Relaxed point defects in Hf2Pt2SnGe (R3m)

Each is one defect in a periodic cell, named by the atoms that it adds and removes. Nearby atoms may have rearranged, and its site needn't be the most stable one. Unless it was free, the lattice is the bulk crystal's, which may come from another functional.

One Pt vacancy (Ge8Hf16Pt15Sn8, charge -4, atomic moments summing to 1.3 μB), relaxed in r2SCAN+rVV10:
47
Lattice="2.1997 -6.35 7.196 -6.5991 1.27 7.196 -8.7988 -7.62 0" pbc="T T T"
Hf -8.819 -7.631 0.501
Ge -6.612 -6.372 1.803
Ge -4.395 -2.527 1.796
Pt -6.594 -3.779 2.657
Pt -2.229 -3.819 2.665
Hf -1.892 -1.083 3.341
Hf -6.91 -8.721 3.373
Hf -8.785 -5.441 3.363
Hf -4.427 -5.09 3.549
Sn -8.799 -7.612 5.341
Sn -6.598 -11.435 5.396
Sn -4.443 -7.647 5.361
Sn -6.655 -3.832 5.367
Sn -2.21 -3.761 5.366
Sn -4.398 -0.004 5.391
Pt -2.208 -8.894 6.323
Pt -4.392 -5.075 6.337
Pt -0.009 -5.074 6.335
Pt -6.589 -1.287 6.331
Pt -10.981 -8.889 6.371
Pt -6.593 -8.883 6.37
Pt -8.799 -5.075 6.401
Hf -8.784 -10.158 7.224
Hf -4.41 -10.178 7.234
Hf -11.01 -6.361 7.23
Hf -6.597 -6.35 7.232
Hf -2.185 -6.352 7.228
Hf -8.8 -2.519 7.242
Hf -4.393 -2.521 7.235
Ge -8.79 -12.717 8.968
Ge -11.012 -8.884 9.004
Ge -6.608 -8.913 9
Ge -8.818 -5.078 8.996
Ge -4.397 -5.072 8.979
Ge -6.621 -1.255 8.973
Pt -8.786 -10.143 9.855
Pt -10.97 -6.363 9.852
Pt -2.203 -6.353 9.85
Pt -6.595 -6.326 9.866
Pt -4.372 -2.552 9.856
Hf -8.788 -7.628 10.741
Hf -10.985 -11.433 10.756
Hf -4.388 -7.61 10.755
Hf -6.595 -3.769 10.756
Sn -8.769 -10.192 12.571
Sn -6.562 -6.323 12.615
Pt -10.998 -11.432 13.549

One Pt vacancy (Ge8Hf16Pt15Sn8, charge -3, atomic moments summing to 2 μB), relaxed in r2SCAN+rVV10:
47
Lattice="2.1997 -6.35 7.196 -6.5991 1.27 7.196 -8.7988 -7.62 0" pbc="T T T"
Hf -8.802 -7.62 0.458
Ge -6.608 -6.367 1.787
Ge -4.394 -2.528 1.794
Pt -6.598 -3.796 2.659
Pt -2.214 -3.807 2.661
Hf -6.877 -8.742 3.39
Hf -8.792 -5.396 3.381
Hf -1.927 -1.107 3.386
Hf -4.412 -5.082 3.543
Sn -8.803 -7.615 5.342
Sn -6.6 -11.431 5.394
Sn -4.438 -7.643 5.363
Sn -6.648 -3.826 5.372
Sn -2.205 -3.772 5.368
Sn -4.404 -0.002 5.393
Pt -2.204 -8.893 6.324
Pt -4.392 -5.076 6.337
Pt 0.002 -5.075 6.345
Pt -6.59 -1.275 6.345
Pt -10.989 -8.888 6.357
Pt -6.596 -8.884 6.359
Pt -8.801 -5.08 6.381
Hf -8.789 -10.154 7.226
Hf -4.408 -10.169 7.231
Hf -11.006 -6.359 7.228
Hf -6.599 -6.351 7.232
Hf -2.188 -6.352 7.23
Hf -8.799 -2.527 7.237
Hf -4.39 -2.526 7.231
Ge -8.795 -12.696 8.977
Ge -11.017 -8.883 9.002
Ge -6.61 -8.914 8.996
Ge -8.82 -5.08 8.99
Ge -4.399 -5.076 8.98
Ge -6.605 -1.266 8.982
Pt -8.786 -10.15 9.856
Pt -10.986 -6.362 9.85
Pt -2.197 -6.357 9.856
Pt -6.593 -6.336 9.863
Pt -4.377 -2.542 9.858
Hf -8.792 -7.626 10.741
Hf -10.99 -11.433 10.756
Hf -4.389 -7.618 10.754
Hf -6.594 -3.784 10.756
Sn -8.778 -10.187 12.57
Sn -6.563 -6.325 12.613
Pt -11.008 -11.436 13.549

One Sn vacancy (Ge8Hf16Pt16Sn7, charge -1, atomic moments summing to 0.7 μB), relaxed in r2SCAN+rVV10:
47
Lattice="2.1997 -6.35 7.196 -6.5991 1.27 7.196 -8.7988 -7.62 0" pbc="T T T"
Hf -8.804 -7.626 0.038
Ge -6.611 -6.354 1.784
Ge -4.395 -2.537 1.793
Pt -8.789 -7.639 2.656
Pt -6.604 -3.824 2.659
Pt -2.191 -3.796 2.658
Hf -4.393 -5.074 3.541
Hf -6.653 -8.857 3.588
Hf -8.792 -5.195 3.608
Hf -2.128 -1.221 3.588
Sn -6.613 -11.426 5.379
Sn -4.396 -7.604 5.391
Sn -6.596 -3.829 5.381
Sn -2.191 -3.791 5.386
Sn -4.395 0.013 5.375
Pt -6.586 -8.89 6.349
Pt -2.191 -8.897 6.344
Pt -4.392 -5.071 6.348
Pt 0.001 -5.067 6.333
Pt -6.599 -1.285 6.321
Pt -11.006 -8.856 6.365
Pt -8.799 -5.094 6.373
Hf -8.795 -10.087 7.204
Hf -4.414 -10.148 7.228
Hf -6.621 -6.381 7.217
Hf -10.996 -6.343 7.244
Hf -2.192 -6.347 7.235
Hf -8.794 -2.574 7.228
Hf -4.376 -2.526 7.223
Ge -8.797 -12.69 8.966
Ge -10.996 -8.871 9.012
Ge -6.618 -8.919 9.006
Ge -8.815 -5.103 8.998
Ge -4.411 -5.082 8.973
Ge -6.611 -1.269 8.972
Pt -4.391 -2.535 9.845
Pt -8.78 -10.175 9.852
Pt -10.994 -6.346 9.875
Pt -6.591 -6.347 9.854
Pt -2.187 -6.347 9.854
Hf -10.989 -11.426 10.73
Hf -8.789 -7.626 10.743
Hf -4.392 -7.631 10.725
Hf -6.591 -3.798 10.729
Sn -8.801 -10.18 12.578
Sn -6.599 -6.346 12.585
Pt -11.008 -11.424 13.53

One Ge vacancy (Ge7Hf16Pt16Sn8, charge -4), loosely relaxed in r2SCAN+rVV10:
47
Lattice="2.1997 -6.35 7.196 -6.5991 1.27 7.196 -8.7988 -7.62 0" pbc="T T T"
Hf -8.788 -7.643 0.054
Ge -6.64 -6.332 1.808
Pt -8.821 -7.653 2.667
Pt -6.695 -3.854 2.696
Pt -2.121 -3.881 2.698
Hf -6.598 -8.865 3.546
Hf -4.418 -4.975 3.478
Hf -2.293 -1.35 3.477
Hf -8.855 -5.122 3.565
Sn -4.392 -7.58 5.349
Sn -6.571 -11.409 5.429
Sn -8.84 -7.648 5.383
Sn -2.19 -3.869 5.413
Sn -6.648 -3.807 5.413
Sn -4.416 0.008 5.394
Pt -2.195 -8.876 6.213
Pt -11.011 -8.911 6.348
Pt -6.595 -8.869 6.337
Pt -8.828 -5.098 6.356
Pt -4.408 -5.076 6.362
Pt 0.037 -5.106 6.353
Pt -6.588 -1.282 6.371
Hf -8.792 -10.17 7.222
Hf -11.011 -6.352 7.227
Hf -6.595 -6.345 7.221
Hf -4.402 -2.551 7.24
Hf -4.301 -10.077 7.3
Hf -2.184 -6.458 7.289
Hf -8.894 -2.494 7.299
Ge -8.82 -12.703 8.982
Ge -11.004 -8.879 8.971
Ge -6.604 -8.913 8.976
Ge -8.782 -5.08 8.988
Ge -4.373 -5.072 8.991
Ge -6.615 -1.3 9.003
Pt -8.811 -10.154 9.839
Pt -6.548 -6.362 9.826
Pt -11.009 -6.329 9.825
Pt -2.181 -6.263 9.885
Pt -4.373 -2.511 9.875
Hf -4.288 -7.678 10.66
Hf -8.783 -7.6 10.665
Hf -10.987 -11.389 10.777
Hf -6.53 -3.841 10.764
Sn -8.807 -10.137 12.58
Sn -6.564 -6.389 12.552
Pt -10.988 -11.413 13.572

One interstitial Hf atom (Ge8Hf17Pt16Sn8, charge +2), relaxed in r2SCAN+rVV10:
49
Lattice="2.1997 -6.35 7.196 -6.5991 1.27 7.196 -8.7988 -7.62 0" pbc="T T T"
Hf 0 -0.009 0.016
Ge -6.631 -6.33 1.793
Ge -4.408 -2.535 1.816
Pt -8.8 -7.617 2.628
Pt -6.596 -3.805 2.671
Pt -2.182 -3.79 2.67
Hf -6.604 -8.886 3.529
Hf -8.801 -5.075 3.541
Hf -4.404 -5.058 3.55
Hf -2.205 -1.272 3.544
Sn -8.784 -7.598 5.298
Sn -6.619 -11.426 5.358
Sn -4.413 -7.612 5.4
Sn -6.609 -3.789 5.385
Sn -2.171 -3.786 5.385
Sn -4.389 -0.005 5.393
Pt -6.609 -8.88 6.331
Pt -8.797 -5.077 6.336
Pt 0.003 -5.148 6.299
Pt -4.346 -5.037 6.307
Pt -6.588 -1.271 6.332
Pt -10.928 -8.855 6.387
Pt -2.21 -8.893 6.433
Hf -6.484 -6.278 7.144
Hf -8.736 -10.336 7.212
Hf -4.417 -10.161 7.232
Hf -2.188 -6.348 7.24
Hf -11.128 -6.222 7.225
Hf -8.793 -2.53 7.242
Hf -4.378 -2.52 7.209
Hf -8.819 -7.622 8.143
Ge -8.808 -12.727 8.989
Ge -11.067 -8.925 9.048
Ge -6.562 -8.949 8.987
Ge -4.4 -5.075 8.973
Ge -8.838 -4.999 8.994
Ge -6.605 -1.273 8.961
Pt -6.638 -6.379 9.812
Pt -4.418 -2.546 9.841
Pt -8.794 -10.169 9.864
Pt -11.005 -6.336 9.875
Pt -2.197 -6.341 9.865
Hf -11 -11.434 10.739
Hf -4.398 -7.607 10.735
Hf -6.591 -3.836 10.725
Hf -8.848 -7.641 10.955
Sn -8.802 -10.16 12.594
Sn -6.597 -6.385 12.569
Pt -11.049 -11.389 13.492

One interstitial Hf atom (Ge8Hf17Pt16Sn8, charge -1, atomic moments summing to 0.8 μB), relaxed in r2SCAN+rVV10:
49
Lattice="2.1997 -6.35 7.196 -6.5991 1.27 7.196 -8.7988 -7.62 0" pbc="T T T"
Hf -8.792 -7.616 0.051
Ge -6.6 -6.352 1.777
Ge -4.404 -2.595 1.775
Pt -8.92 -7.564 2.644
Pt -6.602 -3.833 2.731
Pt -2.199 -3.813 2.66
Hf -6.753 -8.801 3.5
Hf -8.81 -5.088 3.562
Hf -4.398 -5.065 3.567
Hf -2.2 -1.286 3.57
Sn -6.674 -11.468 5.408
Sn -8.802 -7.629 5.426
Sn -4.411 -7.547 5.396
Sn -6.604 -3.808 5.428
Sn -2.2 -3.804 5.393
Sn -4.411 -0.01 5.412
Pt -2.194 -8.897 6.335
Pt -11.004 -8.893 6.354
Pt -6.57 -8.896 6.368
Pt -8.758 -5.103 6.393
Pt -0.027 -5.094 6.366
Pt -4.387 -5.047 6.355
Pt -6.604 -1.269 6.372
Hf -8.795 -10.15 7.232
Hf -6.571 -6.355 7.248
Hf -2.211 -6.36 7.236
Hf -10.99 -6.341 7.235
Hf -8.795 -2.547 7.237
Hf -4.387 -10.17 7.318
Hf -4.408 -2.528 7.253
Ge -11.01 -8.872 8.921
Ge -8.831 -12.695 8.979
Ge -6.581 -8.907 8.98
Ge -8.806 -5.068 8.995
Ge -4.378 -5.051 8.976
Ge -6.619 -1.281 8.995
Pt -8.751 -10.144 9.836
Pt -2.2 -6.502 9.833
Pt -10.992 -6.299 9.841
Pt -6.484 -6.296 9.842
Pt -4.419 -2.548 9.85
Hf -10.979 -11.607 10.685
Hf -8.662 -7.546 10.676
Hf -6.604 -3.797 10.745
Hf -4.387 -7.642 10.763
Hf -11 -8.884 11.555
Sn -8.728 -10.205 12.59
Sn -6.595 -6.351 12.6
Pt -10.994 -11.422 13.535

One interstitial Sn atom (Ge8Hf16Pt16Sn9, charge -2), loosely relaxed in r2SCAN+rVV10:
49
Lattice="2.1997 -6.35 7.196 -6.5991 1.27 7.196 -8.7988 -7.62 0" pbc="T T T"
Sn -4.351 -2.507 1.597
Ge -6.605 -6.301 1.755
Pt -8.785 -7.597 2.617
Pt -2.058 -3.884 2.574
Pt -6.629 -3.781 2.63
Hf -6.622 -8.892 3.5
Hf -4.306 -5.201 3.469
Hf -8.802 -5.09 3.487
Hf -2.195 -1.289 3.495
Ge -4.495 -2.754 4.263
Sn -6.601 -11.422 5.334
Sn -4.442 -7.625 5.342
Sn -2.128 -3.864 5.344
Sn -8.817 -7.651 5.353
Sn -6.709 -3.839 5.395
Sn -4.402 0.071 5.351
Pt -2.212 -8.881 6.153
Pt -11.009 -8.905 6.318
Pt -6.611 -8.907 6.318
Pt -8.853 -5.121 6.304
Pt -4.422 -5.084 6.343
Pt 0.045 -5.074 6.304
Pt -6.627 -1.201 6.347
Hf -2.205 -6.31 7.139
Hf -6.592 -13.941 7.212
Hf -8.796 -10.163 7.193
Hf -4.425 -10.15 7.174
Hf -11.017 -6.372 7.182
Hf -6.619 -6.373 7.183
Hf -8.777 -2.55 7.151
Hf -4.437 -2.525 7.178
Ge -8.791 -12.666 8.916
Ge -11.017 -8.927 8.925
Ge -6.596 -8.899 8.947
Ge -8.774 -5.126 8.908
Ge -4.401 -5.083 8.95
Ge -6.592 -1.269 8.946
Pt -8.783 -10.157 9.801
Pt -11.028 -6.453 9.769
Pt -6.619 -6.405 9.79
Pt -2.166 -6.215 9.786
Pt -4.38 -2.53 9.806
Hf -10.994 -11.384 10.698
Hf -8.817 -7.625 10.651
Hf -6.543 -3.861 10.675
Hf -4.384 -7.518 10.754
Sn -8.812 -10.162 12.524
Sn -6.612 -6.324 12.53
Pt -10.996 -11.397 13.508

One interstitial Sn atom (Ge8Hf16Pt16Sn9, charge -4), relaxed in r2SCAN+rVV10:
49
Lattice="2.1997 -6.35 7.196 -6.5991 1.27 7.196 -8.7988 -7.62 0" pbc="T T T"
Ge -6.61 -6.337 1.755
Ge -4.398 -2.541 1.822
Pt -8.773 -7.567 2.563
Pt -2.2 -3.68 2.647
Pt -6.502 -3.882 2.668
Hf -6.602 -8.884 3.539
Hf -8.824 -5.044 3.54
Hf -2.196 -1.203 3.524
Hf -4.339 -5.115 3.569
Sn -8.816 -7.611 5.243
Sn -6.649 -11.43 5.366
Sn -4.415 -7.64 5.382
Sn -6.592 -3.823 5.379
Sn -2.213 -3.788 5.358
Sn -4.429 0.02 5.373
Pt -11.062 -8.896 6.269
Pt -6.631 -8.918 6.335
Pt -0.021 -5.124 6.318
Pt -6.586 -1.269 6.34
Pt -8.763 -5.094 6.367
Pt -4.349 -5.031 6.361
Pt -2.177 -8.921 6.458
Hf -8.85 -10.226 7.188
Hf -4.398 -10.158 7.233
Hf -2.216 -6.368 7.227
Hf -11.085 -6.306 7.169
Hf -6.462 -6.324 7.232
Hf 2.174 -6.34 7.176
Hf -8.785 -2.547 7.227
Hf -4.416 -2.538 7.227
Sn -8.764 -7.575 8.193
Ge -8.812 -12.701 8.965
Ge -11.18 -8.952 8.992
Ge -4.381 -5.074 9.03
Ge -6.62 -1.231 8.972
Ge -6.434 -8.971 9.058
Ge -8.774 -4.902 9.096
Pt -8.86 -10.186 9.831
Pt -11.042 -6.369 9.797
Pt -6.439 -6.366 9.903
Pt -2.176 -6.337 9.855
Pt -4.479 -2.559 9.866
Hf -11.037 -11.419 10.743
Hf -4.34 -7.656 10.75
Hf -6.649 -3.846 10.758
Hf -8.806 -7.614 10.918
Sn -8.793 -10.182 12.581
Sn -6.605 -6.385 12.587
Pt -11.067 -11.386 13.505

One interstitial Sn atom (Ge8Hf16Pt16Sn9, charge -3, atomic moments summing to 0.7 μB), relaxed in r2SCAN+rVV10:
49
Lattice="2.1997 -6.35 7.196 -6.5991 1.27 7.196 -8.7988 -7.62 0" pbc="T T T"
Ge -6.603 -6.333 1.762
Ge -4.394 -2.542 1.823
Pt -8.777 -7.572 2.577
Pt -2.19 -3.702 2.645
Pt -6.52 -3.867 2.671
Hf -6.595 -8.873 3.54
Hf -8.812 -5.054 3.544
Hf -2.199 -1.215 3.521
Hf -4.358 -5.1 3.563
Sn -8.813 -7.61 5.256
Sn -6.644 -11.432 5.373
Sn -4.426 -7.642 5.379
Sn -6.595 -3.812 5.382
Sn -2.211 -3.796 5.356
Sn -4.432 0.013 5.374
Pt -11.059 -8.899 6.266
Pt -6.631 -8.921 6.336
Pt -0.021 -5.117 6.32
Pt -4.349 -5.048 6.347
Pt -6.587 -1.269 6.345
Pt -2.19 -8.911 6.447
Pt -8.771 -5.084 6.363
Hf -8.851 -10.227 7.183
Hf -4.398 -10.161 7.235
Hf -2.213 -6.368 7.231
Hf -11.079 -6.31 7.164
Hf -6.477 -6.315 7.226
Hf 2.175 -6.34 7.184
Hf -8.793 -2.532 7.218
Hf -4.413 -2.544 7.223
Sn -8.77 -7.581 8.214
Ge -8.815 -12.71 8.965
Ge -11.162 -8.958 8.995
Ge -4.38 -5.075 9.033
Ge -6.617 -1.231 8.969
Ge -6.453 -8.975 9.06
Ge -8.773 -4.896 9.06
Pt -8.853 -10.207 9.824
Pt -11.017 -6.355 9.807
Pt -6.467 -6.354 9.894
Pt -2.177 -6.343 9.856
Pt -4.469 -2.537 9.867
Hf -11.043 -11.428 10.75
Hf -4.354 -7.643 10.755
Hf -6.624 -3.832 10.753
Hf -8.794 -7.632 10.929
Sn -8.797 -10.191 12.572
Sn -6.594 -6.373 12.586
Pt -11.059 -11.391 13.513

One interstitial Ge atom (Ge9Hf16Pt16Sn8, charge -2), relaxed in r2SCAN+rVV10:
49
Lattice="2.1997 -6.35 7.196 -6.5991 1.27 7.196 -8.7988 -7.62 0" pbc="T T T"
Ge -6.61 -6.328 1.761
Ge -4.391 -2.534 1.81
Pt -8.795 -7.585 2.612
Pt -2.199 -3.778 2.639
Pt -6.531 -3.846 2.672
Hf -8.8 -5.065 3.53
Hf -2.206 -1.249 3.517
Hf -6.597 -8.879 3.553
Hf -4.385 -5.087 3.563
Sn -8.81 -7.619 5.312
Sn -6.606 -11.44 5.397
Sn -4.432 -7.634 5.402
Sn -6.605 -3.802 5.387
Sn -2.238 -3.818 5.362
Sn -4.432 0.031 5.375
Pt -11.081 -8.894 6.253
Pt -6.612 -8.921 6.321
Pt -8.813 -5.067 6.323
Pt -4.394 -5.076 6.349
Pt -0.016 -5.123 6.324
Pt -6.588 -1.259 6.347
Pt -2.188 -8.896 6.415
Hf -8.864 -10.203 7.143
Hf -6.61 -13.954 7.209
Hf -4.382 -10.157 7.23
Hf -2.217 -6.357 7.239
Hf -10.999 -6.348 7.206
Hf -8.796 -2.533 7.216
Hf -4.418 -2.549 7.228
Hf -6.597 -6.34 7.273
Ge -8.691 -7.829 8.254
Ge -8.818 -12.689 8.964
Ge -11.099 -8.923 8.981
Ge -6.438 -8.931 9.049
Ge -4.389 -5.081 9.008
Ge -8.796 -5.002 8.997
Ge -6.625 -1.243 8.967
Pt -8.822 -10.186 9.817
Pt -11.025 -6.313 9.835
Pt -6.521 -6.251 9.928
Pt -2.177 -6.34 9.859
Pt -4.443 -2.527 9.867
Hf -11.028 -11.407 10.733
Hf -8.792 -7.561 10.822
Hf -4.372 -7.607 10.755
Hf -6.602 -3.787 10.763
Sn -8.809 -10.151 12.543
Sn -6.592 -6.366 12.608
Pt -10.993 -11.411 13.535

One interstitial Ge atom (Ge9Hf16Pt16Sn8, charge -4), relaxed in r2SCAN+rVV10:
49
Lattice="2.1997 -6.35 7.196 -6.5991 1.27 7.196 -8.7988 -7.62 0" pbc="T T T"
Ge -6.609 -6.34 1.757
Ge -4.417 -2.542 1.802
Pt -8.762 -7.591 2.588
Pt -6.575 -3.859 2.665
Pt -2.206 -3.735 2.652
Hf -6.576 -8.886 3.528
Hf -8.847 -5.063 3.544
Hf -2.198 -1.229 3.527
Hf -4.379 -5.069 3.556
Sn -8.813 -7.62 5.288
Sn -6.615 -11.433 5.37
Sn -4.406 -7.632 5.384
Sn -6.6 -3.825 5.387
Sn -2.221 -3.806 5.372
Sn -4.432 0.011 5.378
Pt -11.076 -8.917 6.272
Pt -6.596 -8.922 6.315
Pt -0.01 -5.098 6.329
Pt -6.598 -1.27 6.346
Pt -2.186 -8.91 6.406
Pt -8.76 -5.088 6.367
Pt -4.375 -5.063 6.365
Hf -8.84 -10.156 7.193
Hf -4.392 -10.17 7.233
Hf -11.025 -6.353 7.204
Hf -2.208 -6.359 7.233
Hf 2.183 -6.34 7.196
Hf -4.423 -2.551 7.225
Hf -8.797 -2.549 7.229
Hf -6.541 -6.366 7.272
Ge -8.787 -7.578 8.166
Ge -8.813 -12.7 8.986
Ge -11.118 -8.915 8.977
Ge -6.525 -8.925 9.018
Ge -4.38 -5.079 9.023
Ge -6.607 -1.241 8.971
Ge -8.763 -4.974 9.05
Pt -8.854 -10.159 9.826
Pt -11.015 -6.308 9.833
Pt -2.186 -6.356 9.857
Pt -6.453 -6.32 9.938
Pt -4.439 -2.552 9.856
Hf -11.021 -11.432 10.744
Hf -4.359 -7.651 10.763
Hf -8.778 -7.603 10.797
Hf -6.616 -3.808 10.764
Sn -8.787 -10.184 12.579
Sn -6.606 -6.368 12.607
Pt -11.039 -11.409 13.519

One interstitial Ge atom (Ge9Hf16Pt16Sn8, charge -1, atomic moments summing to 0.7 μB), loosely relaxed in r2SCAN+rVV10:
49
Lattice="2.1997 -6.35 7.196 -6.5991 1.27 7.196 -8.7988 -7.62 0" pbc="T T T"
Ge -6.616 -6.335 1.763
Ge -4.395 -2.532 1.806
Pt -8.804 -7.588 2.612
Pt -2.2 -3.781 2.642
Pt -6.544 -3.849 2.673
Hf -8.807 -5.069 3.531
Hf -2.209 -1.252 3.521
Hf -6.614 -8.874 3.559
Hf -4.388 -5.087 3.557
Sn -8.814 -7.618 5.313
Sn -6.599 -11.426 5.392
Sn -4.419 -7.62 5.405
Sn -6.606 -3.812 5.389
Sn -2.241 -3.816 5.363
Sn -4.431 0.026 5.376
Pt -11.076 -8.888 6.261
Pt -6.593 -8.891 6.334
Pt -8.812 -5.07 6.327
Pt -0.006 -5.129 6.314
Pt -6.591 -1.27 6.348
Pt -2.193 -8.891 6.403
Pt -4.402 -5.078 6.352
Hf -8.856 -10.216 7.13
Hf -6.605 -13.959 7.205
Hf -4.38 -10.163 7.23
Hf -2.206 -6.351 7.236
Hf -11.005 -6.346 7.214
Hf -8.796 -2.534 7.223
Hf -4.418 -2.549 7.227
Hf -6.594 -6.333 7.272
Ge -8.72 -7.886 8.252
Ge -8.815 -12.678 8.962
Ge -11.129 -8.925 8.986
Ge -4.386 -5.07 8.997
Ge -8.799 -5.008 8.999
Ge -6.622 -1.251 8.972
Ge -6.435 -8.926 9.05
Pt -8.811 -10.154 9.829
Pt -11.035 -6.323 9.849
Pt -6.504 -6.264 9.915
Pt -2.184 -6.331 9.856
Pt -4.439 -2.528 9.866
Hf -11.009 -11.406 10.731
Hf -4.363 -7.614 10.76
Hf -8.783 -7.536 10.814
Hf -6.607 -3.79 10.761
Sn -8.805 -10.142 12.552
Sn -6.589 -6.369 12.603
Pt -10.991 -11.414 13.524

One interstitial Ge atom (Ge9Hf16Pt16Sn8, charge -3, atomic moments summing to 0.7 μB), relaxed in r2SCAN+rVV10:
49
Lattice="2.1997 -6.35 7.196 -6.5991 1.27 7.196 -8.7988 -7.62 0" pbc="T T T"
Ge -6.601 -6.339 1.761
Ge -4.407 -2.544 1.804
Pt -8.775 -7.589 2.599
Pt -2.202 -3.748 2.648
Pt -6.565 -3.852 2.665
Hf -6.577 -8.873 3.537
Hf -8.824 -5.065 3.546
Hf -2.202 -1.238 3.52
Hf -4.385 -5.082 3.556
Sn -8.811 -7.619 5.297
Sn -6.621 -11.429 5.382
Sn -4.418 -7.639 5.382
Sn -6.602 -3.817 5.388
Sn -2.221 -3.817 5.364
Sn -4.435 0.01 5.375
Pt -11.076 -8.922 6.257
Pt -6.613 -8.92 6.33
Pt -0.012 -5.092 6.331
Pt -6.597 -1.268 6.35
Pt -2.194 -8.905 6.405
Pt -8.776 -5.082 6.36
Pt -4.377 -5.07 6.353
Hf -6.615 -13.958 7.202
Hf -8.851 -10.16 7.193
Hf -4.394 -10.166 7.234
Hf -11.025 -6.358 7.186
Hf -2.212 -6.361 7.232
Hf -4.42 -2.553 7.224
Hf -8.8 -2.539 7.22
Hf -6.551 -6.35 7.276
Ge -8.784 -7.577 8.189
Ge -8.815 -12.705 8.972
Ge -11.104 -8.924 8.974
Ge -6.523 -8.931 9.031
Ge -4.377 -5.073 9.023
Ge -8.762 -4.968 9.036
Ge -6.614 -1.242 8.971
Pt -8.845 -10.188 9.823
Pt -10.995 -6.326 9.823
Pt -2.181 -6.353 9.854
Pt -6.464 -6.313 9.939
Pt -4.436 -2.53 9.864
Hf -11.03 -11.429 10.747
Hf -8.761 -7.618 10.805
Hf -4.362 -7.641 10.764
Hf -6.601 -3.804 10.759
Sn -8.795 -10.182 12.57
Sn -6.6 -6.359 12.613
Pt -11.035 -11.407 13.523

Hf in place of one Pt atom (Ge8Hf17Pt15Sn8, charge +2), relaxed in r2SCAN+rVV10:
48
Lattice="2.1997 -6.35 7.196 -6.5991 1.27 7.196 -8.7988 -7.62 0" pbc="T T T"
Ge -4.302 -2.458 1.75
Ge -6.433 -6.348 1.85
Pt -8.689 -7.558 2.633
Pt -2.103 -3.761 2.615
Pt -6.477 -3.744 2.633
Hf -6.496 -8.827 3.515
Hf -4.285 -5.019 3.526
Hf -2.113 -1.213 3.499
Hf -8.665 -5.028 3.692
Sn -6.55 -11.37 5.223
Sn -8.708 -7.572 5.366
Sn -4.249 -7.586 5.362
Sn -6.501 -3.778 5.38
Sn -2.115 -3.782 5.356
Sn -4.347 0.08 5.356
Pt -10.957 -8.809 6.274
Pt -6.496 -8.848 6.308
Pt -4.283 -5.054 6.329
Pt 0.095 -5.049 6.302
Pt -6.552 -1.284 6.283
Pt -8.722 -5.015 6.371
Hf -8.806 -10.058 7.127
Hf -3.915 -9.859 7.124
Hf -2.113 -6.471 7.174
Hf -10.929 -6.284 7.188
Hf -6.496 -6.304 7.194
Hf -4.323 -2.504 7.173
Hf -8.884 -2.416 7.169
Hf -6.585 1.149 7.159
Hf -6.303 -11.349 8.004
Ge -8.712 -12.69 8.936
Ge -10.911 -8.84 8.935
Ge -4.312 -5.04 8.943
Ge -6.538 -1.256 8.944
Ge -6.496 -8.751 8.97
Ge -8.729 -5.024 8.96
Pt -8.647 -10.141 9.779
Pt -10.889 -6.311 9.815
Pt -6.535 -6.307 9.825
Pt -2.119 -6.266 9.821
Pt -4.299 -2.489 9.776
Hf -10.881 -11.374 10.698
Hf -4.302 -7.553 10.712
Hf -6.53 -3.783 10.685
Hf -8.739 -7.587 10.802
Sn -8.734 -10.052 12.544
Sn -6.645 -6.379 12.562
Pt -10.963 -11.325 13.56

Hf in place of one Pt atom (Ge8Hf17Pt15Sn8, charge +4), loosely relaxed in r2SCAN+rVV10:
48
Lattice="2.1997 -6.35 7.196 -6.5991 1.27 7.196 -8.7988 -7.62 0" pbc="T T T"
Ge -6.55 -6.379 1.801
Ge -4.383 -2.418 2.433
Pt -8.752 -7.566 2.603
Pt -2.23 -3.764 2.642
Pt -6.5 -3.745 2.622
Hf -6.59 -8.874 3.547
Hf -8.748 -5.052 3.468
Hf -2.118 -1.188 3.529
Hf -4.368 -5.157 3.573
Sn -6.68 -11.444 5.292
Sn -8.841 -7.567 5.34
Sn -6.531 -3.831 5.321
Sn -2.21 -3.782 5.381
Sn -4.324 0.044 5.384
Sn -4.287 -7.779 5.558
Pt -10.988 -8.87 6.333
Pt -6.72 -8.834 6.279
Pt -8.773 -5.066 6.322
Pt -4.395 -5.104 6.34
Pt -0.025 -5.104 6.308
Pt -6.496 -1.2 6.279
Hf -2.244 -9.502 7.136
Hf -8.828 -10.17 7.191
Hf -10.967 -6.341 7.248
Hf -6.61 -6.342 7.229
Hf -2.208 -6.267 7.241
Hf -4.379 -2.542 7.209
Hf -4.921 -10.333 7.332
Hf -8.354 -2.655 7.285
Ge -8.787 -12.691 8.953
Ge -11.015 -8.892 8.971
Ge -6.682 -8.82 9.014
Ge -8.83 -5.101 9.008
Ge -4.446 -5.059 8.989
Ge -6.539 -1.199 8.999
Pt -8.785 -10.169 9.794
Pt -4.422 -2.538 9.817
Pt -10.97 -6.385 9.896
Pt -6.669 -6.339 9.889
Pt -2.205 -6.274 9.86
Hf -11.009 -11.397 10.684
Hf -6.637 -3.824 10.731
Hf -8.821 -7.664 10.781
Hf -4.476 -7.515 10.774
Sn -8.758 -10.199 12.456
Sn -6.764 -6.492 12.754
Pt -10.968 -11.407 13.499
Hf -13.178 -12.658 14.357
